Relaxed structures: CdCl2 on PdS2

In the stack, the two sheets are strained by up to about 3% to share a cell.

The stack (Cd12Cl24Pd10S20), relaxed in r2SCAN+rVV10:
66
Lattice="7.6922 0 0 3.6369 19.6067 0 0 0 21.4781" pbc="T T F"
S 4.912 1.983 7.014
S 1.868 2.802 6.995
S 8.723 5.907 7.021
S 5.674 6.717 7.014
S 4.835 9.82 7.023
S 9.478 10.638 7.005
S 8.632 13.747 7.014
S 5.592 14.558 7.017
S 4.749 17.669 7.019
S 9.393 18.477 7.02
Pd -0.001 -0.002 7.648
Pd 7.653 3.924 7.649
Pd 3.721 11.757 7.645
Pd 3.849 -0.001 7.655
Pd 3.804 3.92 7.655
Pd 3.764 7.842 7.661
Pd 7.61 7.843 7.66
Pd 7.569 11.765 7.654
Pd 3.681 15.684 7.654
Pd 7.524 15.683 7.662
S 1.933 1.129 8.254
S 6.584 1.945 8.258
S 5.741 5.05 8.285
S 2.689 5.858 8.285
S 1.853 8.98 8.286
S 6.496 9.782 8.286
S 5.654 12.884 8.278
S 2.612 13.695 8.256
S 9.463 16.808 8.289
S 6.406 17.625 8.284
Cl 7.958 4.521 11.549
Cl 4.043 11.06 11.546
Cl 3.972 17.596 11.548
Cl 6.064 1.246 11.584
Cl 2.229 1.254 11.597
Cl 4.109 4.519 11.561
Cl 2.152 7.785 11.57
Cl 5.997 7.787 11.551
Cl 7.892 11.062 11.551
Cl 5.93 14.338 11.564
Cl 9.77 14.338 11.585
Cl 7.819 17.597 11.566
Cd 0.309 0.164 13.03
Cd 4.157 0.167 13.035
Cd 2.197 3.44 13.03
Cd 6.045 3.437 13.027
Cd 4.089 6.704 13.024
Cd 7.931 6.703 13.023
Cd 2.129 9.975 13.02
Cd 5.975 9.972 13.017
Cd 4.018 13.242 13.026
Cd 7.861 13.243 13.028
Cd 5.905 16.511 13.024
Cd 9.753 16.515 13.027
Cl 4.133 2.357 14.491
Cl 7.975 2.356 14.488
Cl 2.171 5.62 14.485
Cl 6.019 5.621 14.484
Cl 4.061 8.89 14.483
Cl 7.905 8.889 14.483
Cl 5.95 12.154 14.483
Cl 9.797 12.153 14.485
Cl 3.991 15.423 14.487
Cl 7.835 15.423 14.489
Cl 5.878 18.688 14.489
Cl 9.727 18.688 14.49
